Relaxed surfaces of Gd3YO6 (Ia-3)

Miller indices refer to the conventional cell with roughly a = 10.8 Å. A slab's termination, or an adsorbate's site, needn't be the most stable one. Unless it was free, the lattice is the bulk crystal's, which may come from another functional.

A (111) slab (48 Gd, 96 O and 16 Y atoms), relaxed in r2SCAN:
160
Lattice="15.2072 0 0 7.6036 13.1698 0 0 0 26.8082" pbc="T T F"
O 15.212 2.099 7.779
O 9.419 12.117 7.779
O 20.991 12.124 7.779
O 3.876 1.995 8.091
O 11.541 2.359 8.091
O 7.393 8.816 8.091
O 7.408 2.223 8.237
O 9.578 5.304 8.237
O 5.825 5.643 8.237
O 13.12 5.285 8.279
O 19.278 8.72 8.279
O 13.224 12.335 8.279
Y 0 0 8.535
Gd 9.506 3.049 8.578
Gd 5.491 3.413 8.578
Gd 7.814 6.708 8.578
Gd 11.753 0.173 8.653
Gd 1.877 2.905 8.653
Gd 9.181 10.092 8.653
Gd 13.537 3.148 8.826
Gd 20.92 10.149 8.826
Gd 11.165 13.043 8.826
Y 7.506 0.08 8.867
Y 11.385 6.461 8.867
Y 3.92 6.63 8.867
Gd 14.885 6.395 9.07
Gd 17.434 9.693 9.07
Gd 13.303 10.251 9.07
O 16.919 7.428 9.213
O 13.181 7.973 9.213
O 15.522 10.938 9.213
O 9.601 0.763 9.444
O 3.464 4.474 9.444
O 9.746 7.933 9.444
O 15.548 4.319 9.641
O 11.174 10.715 9.641
O 18.9 11.306 9.641
O 13.425 0.945 9.83
O 1.71 1.071 9.83
O 7.676 11.154 9.83
O 5.87 3.309 10.785
O 9.406 3.429 10.785
O 7.534 6.431 10.785
O 7.274 0.07 11.044
O 11.51 6.264 11.044
O 4.027 6.835 11.044
O 13.168 3.575 11.189
O 20.735 9.616 11.189
O 11.719 13.149 11.189
O 14.917 6.61 11.29
O 17.231 9.614 11.29
O 13.473 10.116 11.29
Gd 9.272 1.23 11.648
Gd 4.033 4.525 11.648
Gd 9.506 7.415 11.648
Gd 17.082 7.353 11.67
Gd 13.034 7.87 11.67
Gd 15.506 11.118 11.67
Y 7.604 4.39 11.846
Y 15.18 4.339 11.856
Y 11.375 11.024 11.856
Y 19.067 10.976 11.856
Gd 2.136 0.932 12.029
Gd 5.66 1.381 12.047
Gd 13.332 1.384 12.029
Gd 11.181 4.211 12.047
Gd 5.97 7.578 12.047
Gd 7.343 10.854 12.029
O 15.451 2.174 12.401
O 9.365 11.872 12.401
O 20.806 12.294 12.401
O 17.229 5.206 12.53
O 11.102 8.816 12.53
O 17.291 12.318 12.53
O 11.168 1.954 12.669
O 3.712 2.521 12.669
O 7.931 8.695 12.669
O 7.673 2.366 12.918
O 5.816 5.342 12.918
O 9.322 5.462 12.918
O 13.489 7.708 13.89
O 16.995 7.828 13.89
O 15.138 10.804 13.89
O 14.881 4.475 14.138
O 19.099 10.649 14.138
O 11.642 11.215 14.138
O 5.52 0.853 14.277
O 11.709 4.354 14.277
O 5.582 7.963 14.277
O 2.004 0.876 14.406
O 13.446 1.298 14.406
O 7.36 10.996 14.406
Gd 15.468 2.316 14.779
Gd 16.842 5.592 14.76
Gd 11.629 8.958 14.76
Gd 9.479 11.786 14.779
Gd 17.151 11.789 14.76
Gd 20.675 12.238 14.779
Y 11.436 2.145 14.952
Y 3.743 2.193 14.952
Y 7.631 8.831 14.952
Y 15.207 8.78 14.963
Gd 7.305 2.052 15.139
Gd 9.777 5.3 15.139
Gd 5.729 5.818 15.139
Gd 13.305 5.754 15.16
Gd 18.779 8.646 15.16
Gd 13.538 11.94 15.16
O 9.338 3.054 15.518
O 5.579 3.556 15.518
O 7.894 6.56 15.518
O 11.092 0.021 15.619
O 2.076 3.554 15.619
O 9.643 9.595 15.619
O 18.783 6.335 15.765
O 11.302 6.905 15.765
O 15.536 13.099 15.765
O 15.277 6.739 16.024
O 13.405 9.74 16.024
O 16.94 9.861 16.024
O 15.134 2.016 16.979
O 21.101 12.098 16.979
O 9.387 12.225 16.979
O 3.911 1.865 17.167
O 11.637 2.455 17.167
O 7.263 8.851 17.167
O 13.066 5.237 17.362
O 19.346 8.697 17.362
O 13.21 12.406 17.362
O 7.288 2.231 17.591
O 9.631 5.196 17.591
O 5.891 5.742 17.591
Gd 9.508 2.917 17.737
Gd 5.376 3.477 17.737
Gd 7.927 6.775 17.737
Y 18.89 6.54 17.94
Y 11.426 6.71 17.94
Y 15.306 13.089 17.94
Gd 11.646 0.125 17.982
Gd 1.889 3.021 17.982
Gd 9.275 10.023 17.982
Gd 13.629 3.078 18.156
Gd 14.995 6.461 18.229
Gd 17.321 9.756 18.229
Gd 13.305 10.123 18.229
Gd 20.934 10.264 18.156
Gd 11.058 12.998 18.156
Y 0 0 18.274
O 9.587 0.833 18.531
O 3.531 4.45 18.531
O 9.692 7.886 18.531
O 16.985 7.526 18.572
O 13.232 7.867 18.572
O 15.404 10.946 18.572
O 15.415 4.353 18.722
O 11.269 10.813 18.722
O 18.937 11.173 18.722
O 1.819 1.046 19.031
O 13.392 1.052 19.031
O 7.6 11.072 19.031
